Relaxed structures: P42/mnm GeO2(110) on F-43m SiC(110)

3 cells of GeO2(110) on 4 of SiC(110), with [1-10] along [1-10]; the film is strained by +0.9% and −1.1% in the plane and −0.1% along its normal. The learned potential PET-MAD placed the film on the substrate, for up to three pairs of terminations. DFT then relaxed up to 6 Å on each side of the interface, with the rest of the substrate held and the rest of the film rigid, and the same atoms of each slab alone.

The strained slab of P42/mnm GeO2(110) alone (36 Ge and 72 O atoms), relaxed in r2SCAN+rVV10:
108
Lattice="6.1523 0 0 0 8.7007 0 0 0 32" pbc="T T F"
O 6.151 2.5 6.975
O 0.001 5.399 6.976
O 0 8.3 6.976
Ge 0 1.05 8.034
Ge 0.001 3.949 8.036
Ge 6.151 6.85 8.034
O 1.931 1.049 8.088
O 4.221 1.05 8.089
O 4.221 3.949 8.089
O 1.931 3.951 8.09
O 1.931 6.849 8.089
O 4.22 6.851 8.091
Ge 3.075 2.499 8.368
Ge 3.077 5.4 8.368
Ge 3.075 8.3 8.368
O 0 2.498 9.417
O 6.151 5.401 9.416
O 6.151 8.3 9.416
O 3.074 2.5 10.159
O 3.079 5.4 10.157
O 3.076 8.299 10.158
O 1.213 1.049 11.343
O 4.943 1.05 11.343
Ge 0.001 2.499 11.276
O 1.214 3.948 11.346
O 4.944 3.949 11.341
Ge 0.001 5.398 11.275
O 4.943 6.849 11.34
O 1.21 6.851 11.342
Ge 0 8.301 11.275
Ge 3.078 1.049 11.396
Ge 3.079 3.95 11.396
Ge 3.077 6.849 11.396
O 3.074 2.499 12.55
O 3.074 5.399 12.55
O 3.074 8.3 12.55
O 6.152 2.499 13.236
O 6.152 5.399 13.236
O 6.152 8.3 13.236
O 1.879 1.045 14.447
Ge 6.151 1.049 14.447
O 4.271 1.054 14.445
Ge 3.075 2.498 14.447
O 1.879 3.945 14.447
Ge 6.151 3.949 14.447
O 4.271 3.954 14.445
Ge 3.075 5.398 14.447
O 1.879 6.845 14.447
Ge 6.151 6.849 14.447
O 4.271 6.854 14.445
Ge 3.075 8.299 14.447
O 6.151 2.499 15.657
O 6.151 5.399 15.657
O 6.151 8.3 15.657
O 3.075 2.499 16.343
O 3.075 5.399 16.343
O 3.075 8.3 16.343
Ge 3.075 1.049 17.554
O 4.955 1.045 17.555
O 1.195 1.054 17.552
Ge 6.151 2.498 17.554
Ge 3.075 3.949 17.554
O 4.955 3.945 17.555
O 1.195 3.954 17.552
Ge 6.151 5.398 17.554
Ge 3.075 6.849 17.554
O 4.955 6.845 17.555
O 1.195 6.854 17.552
Ge 6.151 8.299 17.554
O 3.074 2.499 18.765
O 3.074 5.399 18.765
O 3.074 8.3 18.765
O 6.152 2.499 19.451
O 6.152 5.399 19.451
O 6.152 8.3 19.451
Ge 6.15 1.048 20.603
Ge 6.15 3.949 20.603
Ge 6.15 6.849 20.603
O 1.863 1.049 20.66
O 4.286 1.049 20.656
Ge 3.074 2.498 20.715
O 1.863 3.949 20.66
O 4.286 3.949 20.656
Ge 3.074 5.398 20.715
O 1.863 6.849 20.66
O 4.286 6.849 20.656
Ge 3.074 8.299 20.715
O 6.15 2.499 21.843
O 6.15 5.399 21.843
O 6.15 8.299 21.843
O 3.076 2.498 22.581
O 3.076 5.398 22.581
O 3.076 8.299 22.581
Ge 6.15 2.499 23.632
Ge 6.15 5.399 23.632
Ge 6.15 8.299 23.632
O 5.009 1.05 23.927
O 1.14 1.05 23.927
O 1.14 3.95 23.927
O 5.009 3.95 23.927
O 1.14 6.851 23.927
O 5.009 6.85 23.927
Ge 3.075 1.05 23.954
Ge 3.075 3.95 23.954
Ge 3.075 6.85 23.954
O 3.073 2.5 25.021
O 3.073 5.4 25.021
O 3.073 8.3 25.021
